Relaxed structures: amorphous Si62Mg18Al12Sr8 oxynitride with 18% N

A learned potential made each cell by melting and quenching, and DFT then relaxed it at 0 K.

A cell of the glass, with its volume free (Al5Mg7N11O49Si24Sr3), relaxed in r2SCAN+rVV10:
99
Lattice="10.8441 0 0 0 10.8441 0 0 0 10.8441" pbc="T T T"
O 7.676 6.324 0.012
O 3.133 2.485 0.146
O 2.946 8.439 0.053
Sr 6.018 4.416 0.44
O 5.659 8.963 0.695
O 0.392 7.951 0.885
Al 1.766 3.407 0.986
O 8.795 9.089 1.045
Si 10.65 0.935 1.447
O 4.772 6.477 1.433
Si 7.719 1.891 1.502
N 3.676 0.217 1.732
N 6.413 0.92 1.732
Mg 8.266 6.987 1.766
Si 10.259 8.916 1.78
O 9.051 1.049 1.87
O 2.084 4.857 1.94
Si 5.317 7.919 1.915
N 0.529 2.387 1.969
Mg 7.298 9.956 2.14
O 7.654 3.392 2.189
Si 4.871 1.34 2.317
O 4.73 2.962 2.332
N 0.217 10.33 2.251
O 6.732 7.773 2.729
O 8.929 5.503 3.011
O 9.751 7.909 2.969
O 4.422 8.738 3.104
Si 3.68 10.241 3.183
Si 1.964 5.142 3.526
Si 0.158 2.664 3.614
Si 8.229 4.11 3.552
Mg 4.964 4.235 3.719
Al 10.036 6.509 3.926
N 4.614 0.624 4.009
O 9.489 3.172 4.027
O 0.906 6.295 4.035
Al 0.622 10.564 4.032
O 7.511 9.956 4.083
O 1.167 3.819 4.173
O 2.344 9.889 4.205
N 3.372 5.248 4.402
O 0.557 1.39 4.532
N 6.913 4.476 4.525
Mg 6.274 8.332 4.666
O 10.214 9.755 4.937
Si 8.639 9.849 5.206
O 5.032 2.882 5.426
Si 4.644 1.29 5.52
O 5.247 6.962 5.472
Si 3.812 6.342 5.604
O 9.726 6.393 5.68
Al 2.799 9.164 5.818
Si 6.45 3.709 5.912
O 2.572 7.449 5.855
O 8.126 8.406 5.907
O 4.467 9.527 6.19
O 7.557 2.586 6.276
Mg 0.844 6.592 6.263
O 8.414 0.133 6.351
O 3.275 1.219 6.423
Sr 2.002 3.382 6.396
O 5.79 0.715 6.666
Si 9.063 7.404 6.778
Si 7.39 1.155 6.976
O 3.603 5.479 7.022
N 1.748 9.986 7.055
O 10.483 8.194 7.21
O 5.916 4.402 7.283
Si 5.133 10.097 7.581
O 0.898 5.239 7.652
Si 2.697 0.374 7.797
Si 0.409 9.473 7.915
O 6.467 9.447 8.035
Si 4.546 4.732 8.097
O 8.344 6.851 8.088
O 10.336 10.774 8.262
O 3.685 3.333 8.415
O 7.501 1.417 8.554
N 1.701 1.546 8.617
N 4.011 10.658 8.704
O 9.887 2.426 8.876
O 7.864 4.136 9.039
Si 0.07 1.195 9.128
Si 8.326 2.632 9.287
Si 0.782 5.281 9.278
O 0.776 8.946 9.39
Si 2.551 2.816 9.526
O 4.742 5.487 9.49
Al 8.519 5.697 9.451
O 10.184 5.7 9.805
O 1.77 6.528 9.882
Sr 7.501 8.636 9.875
N 1.379 3.911 10.038
Si 1.442 8.026 10.512
O 0.001 0.78 10.685
Mg 3.643 6.565 10.69
O 7.934 2.387 10.816
Mg 4.05 10.099 10.815

A cell of the glass, with its volume free (Al5Mg7N11O51Si25Sr3), relaxed in r2SCAN+rVV10:
102
Lattice="10.9281 0 0 0 10.9281 0 0 0 10.9281" pbc="T T T"
Si 10.503 3.569 0.014
Si 1.801 9.101 0.028
O 6.588 3.801 0.179
Mg 6.568 8.144 0.32
O 2.23 1.765 0.409
Sr 4.292 3.255 0.735
Si 7.67 0.149 0.883
N 4.717 7.496 0.971
Al 9.904 9.002 1.035
O 6.471 9.987 1.058
N 10.031 6.995 1.231
O 9.195 10.611 1.264
N 10.606 2.624 1.385
Al 7.059 5.038 1.444
Mg 1.078 5.998 1.474
O 2.327 9.566 1.501
Si 1.235 2.031 1.653
O 7.398 1.196 2.107
N 2.959 5.536 2.133
O 5.588 5.338 2.245
Si 4.4 6.446 2.281
O 0.923 0.65 2.503
Mg 9.466 1.275 2.454
O 8.439 5.004 2.484
O 2.109 3.03 2.653
Si 9.528 6.168 2.664
O 0 9.167 2.681
Si 1.434 10.05 2.827
Mg 5.876 10.817 2.787
O 0.032 5.457 3.209
Si 2.823 4.346 3.288
O 4.584 1.104 3.567
O 4.284 7.192 3.785
O 4.229 3.75 3.91
O 8.633 10.037 3.948
N 9.171 7.205 3.966
Al 9.902 8.84 4.098
N 5.926 9.317 4.407
N 2 9.84 4.388
O 6.664 6.596 4.469
Si 4.202 2.285 4.593
O 2.067 4.882 4.634
Si 0.411 4.974 4.765
Si 5.488 7.681 4.777
O 0.012 3.444 5.007
Si 7.436 9.829 5.013
O 0.112 0.711 5.231
Si 8.063 6.933 5.18
O 2.762 1.979 5.304
O 7.248 0.413 5.633
Al 1.024 2.153 5.628
Si 0.833 10.238 5.559
Sr 4.021 10.597 5.6
O 10.695 8.992 5.676
O 5.261 2.108 5.868
O 0.196 6.074 5.906
O 7.704 3.095 6.117
N 7.953 8.48 6.108
O 8.331 5.734 6.275
Sr 2.683 6.427 6.349
Si 6.773 1.785 6.377
N 5.173 7.273 6.458
Si 8.277 4.285 7.101
Mg 10.371 7.446 7.118
O 1.423 10.414 7.115
O 3.338 8.928 7.287
O 0.938 2.197 7.41
O 9.765 3.863 7.58
O 4.561 5.122 7.749
Al 6.092 5.987 7.711
Si 4.783 8.322 7.733
Si 7.322 8.835 7.677
O 5.809 9.591 7.663
O 6.824 1.377 7.95
O 1.119 7.887 8.08
Si 1.947 9.252 8.107
O 9.414 1.316 8.248
Si 10.474 2.531 8.159
O 2.052 5.175 8.336
N 7.232 4.647 8.367
O 6.948 7.458 8.44
O 8.229 9.978 8.359
Si 8.038 0.629 8.752
Si 3.476 4.604 8.826
O 3.561 3.064 9.239
O 9.861 6.77 9.239
O 4.44 7.71 9.203
Mg 2.006 1.993 9.409
Mg 0.817 6.206 9.419
O 0.187 2.692 9.648
O 2.388 9.837 9.582
Si 7.585 4.551 10.023
O 7.699 0.784 10.308
O 9.034 3.849 10.306
O 3.844 5.408 10.257
Si 3.86 7.008 10.585
Si 9.051 6.963 10.652
O 2.216 7.459 10.732
O 0.246 9.238 10.806
O 0.534 4.888 10.918
N 7.607 6.068 10.873
O 8.5 8.508 10.868

A cell of the glass, with its volume free (Al5Mg7N11O49Si24Sr3), relaxed in r2SCAN+rVV10:
99
Lattice="10.7423 0 0 0 10.7423 0 0 0 10.7423" pbc="T T T"
O 5.324 6.436 0.05
Si 5.753 9.398 0.128
Mg 8.117 3.908 0.182
O 2.005 10.015 0.201
O 2.058 4.391 0.331
N 5.993 0.339 0.358
N 4.243 2.381 0.415
N 8.595 1.273 0.54
O 1.932 6.977 0.799
Mg 8.91 9.803 0.822
Mg 2.95 8.575 1.135
O 6.618 4.622 1.249
Al 3.239 3.6 1.306
O 4.888 8.787 1.298
Si 5.099 1.323 1.499
Si 5.487 5.758 1.512
Mg 2.247 0.664 1.684
O 4.124 4.996 1.982
Si 8.945 1.787 2.095
O 4.106 0.358 2.308
O 10.496 1.285 2.325
N 8.757 3.489 2.311
O 9.933 6.096 2.373
O 5.906 2.302 2.505
O 2.41 2.546 2.524
O 5.985 6.829 2.62
Al 6.917 3.672 2.747
N 9.335 9.479 2.833
O 0.562 4.126 3.144
Si 9.753 4.658 3.13
Sr 2.078 6.07 3.065
N 1.427 10.235 3.061
O 8.013 1.037 3.24
Al 9.706 7.659 3.216
Mg 4.847 9.442 3.153
O 3.117 8.25 3.256
Si 10.597 10.656 3.267
O 6.738 9.493 3.697
Si 1.626 3.116 3.844
Si 1.804 8.917 3.946
O 6.789 4.85 3.99
Si 6.833 6.487 4.005
O 8.259 7.228 4.038
Si 8.203 10.31 4.016
O 0.552 7.833 4.08
O 2.752 4.087 4.554
O 9.408 4.904 4.704
N 9.935 0.222 4.79
O 0.856 2.269 4.952
O 4.75 9.74 5.254
N 6.105 7.092 5.431
Al 6.412 8.956 5.471
O 2.071 9.273 5.546
Si 10.215 1.655 5.67
O 7.792 10.12 5.689
N 8.873 2.617 5.987
Si 8.854 4.294 6.127
Si 3.213 4.552 6.088
O 4.84 4.712 6.188
Si 3.462 9.751 6.219
O 2.435 5.88 6.451
Si 6.004 5.823 6.556
Sr 10.38 9.274 6.639
Sr 6.844 1.479 6.732
O 7.38 4.894 6.663
O 3.292 0.507 6.789
O 2.914 3.184 6.935
O 0.079 1.126 7.145
O 9.927 4.843 7.237
O 3.686 8.564 7.333
O 6.318 9.11 7.433
Si 3.199 1.823 7.722
Mg 1.995 7.052 7.925
N 5.499 6.609 8.075
Si 5.092 8.268 8.097
O 8.945 8.283 8.233
O 4.694 1.879 8.417
O 1.173 8.784 8.594
Si 0.432 1.595 8.674
Al 7.666 9.289 8.679
O 7.628 0.329 8.841
O 2.057 1.685 8.836
Si 10.263 4.664 8.82
O 10.538 3.035 9.078
N 0.65 5.882 9.215
O 4.861 4.285 9.288
Si 4.748 5.87 9.399
O 3.168 6.269 9.381
O 4.889 8.956 9.536
O 0.019 0.305 9.556
Mg 9.77 7.187 9.629
O 8.988 5.117 9.746
O 6.736 2.604 9.843
Si 5.071 2.769 9.758
Si 0.778 9.605 9.949
Si 7.314 1.077 10.277
Si 1.851 5.839 10.401
O 7.312 8.941 10.455
O 10.319 8.78 10.717

A cell of the glass, with its volume free (Al4Mg7N10O49Si24Sr3), relaxed in r2SCAN+rVV10:
97
Lattice="10.7531 0 0 0 10.7531 0 0 0 10.7531" pbc="T T T"
N 2.933 0.317 0.132
N 4.495 2.757 0.071
O 7.294 3.116 0.222
Sr 0.162 3.691 0.206
O 6.511 7.253 0.206
O 1.767 8.9 0.213
Si 6.023 2.002 0.318
Si 8.118 6.88 0.375
Mg 2.419 7.026 0.356
N 3.983 5.615 0.465
O 10.048 0.032 0.777
O 8.248 5.356 0.955
Si 4.354 4.155 1.123
Si 7.387 4.113 1.544
O 8.691 7.853 1.555
Al 2.976 9.704 1.58
O 6.141 1.448 1.826
O 5.831 4.328 1.87
O 3.012 7.945 2.019
O 0.459 2.496 2.099
O 7.3 9.898 2.129
O 3.243 3.692 2.214
Mg 0.219 0.537 2.347
O 4.635 10.065 2.262
Si 5.987 0.035 2.581
O 8.214 3.424 2.738
Si 8.326 8.807 2.841
O 1.962 10.364 2.978
Al 2.366 7.467 3.513
O 9.657 9.592 3.489
Al 0.291 3.013 3.705
Si 2.966 4.288 3.68
O 2.292 5.733 3.653
O 0.657 7.732 3.965
O 6.271 0.494 4.171
O 7.729 5.519 4.191
O 7.69 8.185 4.175
O 10.308 1.531 4.35
Si 8.453 4.116 4.257
O 10.086 4.342 4.316
O 1.885 3.302 4.443
O 4.344 4.229 4.532
Si 2.464 10.146 4.564
Si 10.604 8.905 4.718
N 3.089 8.561 4.828
Mg 8.053 1.323 4.927
O 5.373 6.968 5.037
Al 7.102 6.793 5.103
N 3.529 0.577 5.154
Si 5.13 0.225 5.389
O 7.923 3.118 5.367
N 0.88 10.197 5.389
Si 4.48 8.129 5.67
Si 10.634 0.848 5.825
Sr 0.715 5.891 5.792
O 5.498 9.45 5.792
Mg 2.509 2.16 5.925
Si 4.225 4.625 6.107
O 10.049 8.333 6.121
O 9.137 0.364 6.25
O 2.929 5.404 6.487
O 5.842 1.101 6.602
O 5.724 4.958 6.661
O 4.034 3.067 6.797
N 0.778 1.812 6.89
O 7.841 6.779 6.86
O 4.248 7.774 7.239
Sr 7.863 9.299 7.174
Mg 0.808 9.248 7.369
Si 5.015 2.055 7.619
O 10.243 5.689 7.969
Si 6.324 4.616 8.095
Si 8.646 6.076 8.092
O 6.141 2.998 8.343
O 7.938 4.604 8.296
O 0.824 7.806 8.545
O 2.979 9.572 8.546
O 4.069 1.301 8.639
Si 0.631 1.612 8.558
Si 4.361 8.681 8.561
O 5.822 9.31 8.74
N 0.667 10.651 9.024
Mg 7.964 2.351 9.163
O 5.739 5.605 9.179
Si 10.721 6.722 9.284
N 9.886 1.883 9.369
O 8.678 10.06 9.357
O 1.876 2.406 9.461
N 8.938 6.94 9.597
O 4.146 7.708 9.867
Si 2.043 10.017 9.86
Si 9.903 0.194 9.962
O 6.581 0.974 9.992
Si 3.315 1.721 10.063
Mg 6.952 9.85 10.214
Si 5.11 6.495 10.397
O 0.735 6.02 10.503

A cell of the glass, with its volume free (Al5Mg7N11O49Si24Sr3), relaxed in r2SCAN+rVV10:
99
Lattice="10.8418 0 0 0 10.8418 0 0 0 10.8418" pbc="T T T"
Si 10.387 7.386 0.102
O 3.768 7.476 0.164
O 9.136 4.01 0.373
O 1.165 7.384 0.356
O 7.628 10.203 0.471
N 7.531 1.98 0.876
O 2.03 1.665 1.037
O 4.666 1.368 1.068
Si 0.874 2.772 1.114
O 6.93 5.091 1.157
Si 8.875 2.946 1.527
Mg 6.511 6.889 1.648
O 9.798 7.181 1.635
O 10.313 2.152 1.725
Si 3.25 0.94 1.833
Si 6.072 1.68 1.799
O 3.164 10.223 1.899
Si 7.771 10.13 2.068
O 2.618 6.162 2.192
O 1.295 3.843 2.324
Mg 2.539 8.62 2.543
O 7.329 8.59 2.597
O 6.426 0.211 2.654
Al 6.712 4.365 2.74
O 5.77 2.889 2.793
O 5.274 5.72 2.849
O 8.38 3.537 2.932
O 9.002 10.629 2.887
Si 1.621 5.186 3.076
Si 10.523 7.444 3.068
O 0.78 8.541 3.173
O 3.196 1.664 3.341
Si 3.856 6.206 3.304
O 0.323 5.976 3.64
O 3.769 7.689 3.905
O 9.315 7.702 4.18
Si 7.782 8.288 4.177
O 2.886 5.125 4.277
Al 6.375 0.091 4.505
O 6.851 7.012 4.489
Sr 9.54 1.416 4.603
O 6.709 4.495 4.646
Si 3.742 1.513 4.85
O 7.022 1.697 4.786
N 4.681 0.058 5.066
N 7.456 9.588 5.167
Si 6.248 3.013 5.294
N 4.559 2.911 5.499
Si 6.564 5.904 5.646
Mg 3.641 7.504 5.843
Al 3.43 4.369 5.956
N 2.646 0.964 6.131
O 1.766 3.49 6.05
O 9.511 4.273 6.079
N 4.966 5.868 6.222
Sr 10.271 6.868 6.313
O 1.711 7.581 6.403
Si 3.872 10.698 6.538
O 8.477 0.548 6.828
O 6.979 3.241 6.784
Al 0.104 3.686 6.834
Si 8.017 9.872 6.773
N 7.687 5.946 6.892
O 3.511 9.172 7.006
N 0.061 1.908 7.119
Si 1.717 2.004 7.079
Si 8.219 4.369 7.186
O 9.159 8.856 7.335
Si 2.007 8.597 7.633
N 3.272 4.941 7.718
O 4.725 0.539 7.773
O 6.743 9.568 7.838
Si 4.827 5.533 7.986
O 1.077 9.794 8.02
Mg 9.16 1.8 8.133
Mg 5.634 2.496 8.218
O 0.593 4.659 8.266
O 2.394 2.639 8.491
N 8.733 3.811 8.675
O 5.084 7 8.716
Si 2.155 4.289 8.807
Si 5.781 10.56 8.755
O 5.708 4.421 8.856
O 2.345 7.632 8.89
Mg 10.246 9.992 8.901
Sr 7.924 7.457 8.987
N 6.577 1.04 9.372
O 4.882 9.519 9.623
O 9.266 0.713 9.74
Al 10.143 4.386 9.787
O 9.964 6.16 9.966
O 2.458 5.26 10.132
Si 5.012 7.959 10.055
O 9.811 8.671 10.218
Mg 7.295 4.167 10.315
Si 2.41 6.875 10.305
Si 7.822 0.775 10.469
O 0.685 3.465 10.512
O 6.381 7.735 10.823

A cell of the glass, with its volume free (Al5Mg7N11O49Si24Sr3), relaxed in r2SCAN+rVV10:
99
Lattice="10.9011 0 0 0 10.9011 0 0 0 10.9011" pbc="T T T"
O 3.978 0.984 0.214
O 1.267 2.582 0.346
O 9.231 0.109 0.683
Si 8.588 9.556 0.924
O 1.39 7.469 0.959
O 3.047 9.415 1.017
N 9.355 2.752 1.095
O 6.166 5.751 1.11
Si 9.111 4.438 1.212
Si 1.418 9.184 1.16
O 9.565 8.325 1.45
Si 3.718 10.825 1.399
O 10.439 5.069 1.845
O 7.306 9.823 1.812
Mg 0.443 3.279 1.969
O 6.534 1.639 2.128
Sr 4.14 3.029 2.115
O 4.968 10.525 2.333
O 2.617 0.75 2.361
O 7.898 4.352 2.362
Mg 0.987 6.178 2.445
Si 6.475 0.103 2.645
Si 6.815 5.581 2.644
O 2.01 4.557 2.668
N 0.871 9.566 2.693
Mg 8.029 2.441 3.052
Mg 10.169 8.556 3.405
N 7.547 6.752 3.523
Si 1.883 10.618 3.479
O 5.672 4.705 3.569
O 0.291 2.948 3.969
O 0.269 7.05 4.058
N 7.042 0.049 4.22
O 3.168 9.962 4.22
Al 1.66 4.052 4.295
O 9.471 1.158 4.413
O 3.079 3.043 4.442
O 1.131 0.597 4.597
O 7.118 2.841 4.817
Si 8.525 10.777 4.862
Si 0.036 1.696 4.991
Si 6.2 4.118 5.035
O 9.261 9.33 4.998
Si 7.749 6.603 5.147
O 1 5.076 5.539
Si 0.069 6.399 5.518
Si 3.823 10.491 5.6
N 4.52 1.107 5.737
O 9.315 6.191 5.73
Si 3.792 2.575 5.804
Mg 6.53 1.264 5.92
O 6.978 5.268 5.877
O 4.937 9.391 5.99
O 4.948 3.774 6.052
N 7.115 7.798 6.152
O 8.254 0.052 6.545
O 2.551 10.356 6.594
N 0.043 1.981 6.658
O 0.51 7.26 6.848
Al 8.253 9.113 6.767
Si 5.776 8.426 6.92
O 2.72 2.97 6.99
Mg 9.246 1.395 7.719
Si 1.34 2.346 7.677
O 7.619 2.535 7.781
O 4.65 7.585 7.841
Sr 8.526 4.962 7.943
O 9.286 8.42 7.923
Si 10.838 8.119 8.125
O 6.676 9.272 8.059
O 0.701 9.553 8.147
Si 2.085 10.379 8.107
Sr 4.467 4.936 8.272
N 2.027 1.086 8.727
O 5.214 1.9 8.704
O 0.911 3.553 8.737
O 3.255 9.654 8.963
Si 6.658 2.526 9.139
Si 3.968 8.257 9.247
O 6.809 6.623 9.382
Al 3.707 1.685 9.547
O 9.892 1.478 9.553
O 2.852 7.098 9.585
N 10.892 7.22 9.598
Al 6.722 8.363 9.582
N 6.467 4.12 9.655
O 3.301 3.427 9.886
O 7.398 1.563 10.246
Si 1.711 3.682 10.164
O 5.149 8.505 10.282
Mg 0.659 0.84 10.381
Si 1.433 6.775 10.352
Si 6.941 5.452 10.543
O 8.21 8.676 10.457
O 1.524 5.197 10.686
Al 9.438 7.265 10.825
O 0.763 9.909 10.821
Si 8.911 1.574 10.867
N 8.637 5.559 10.885
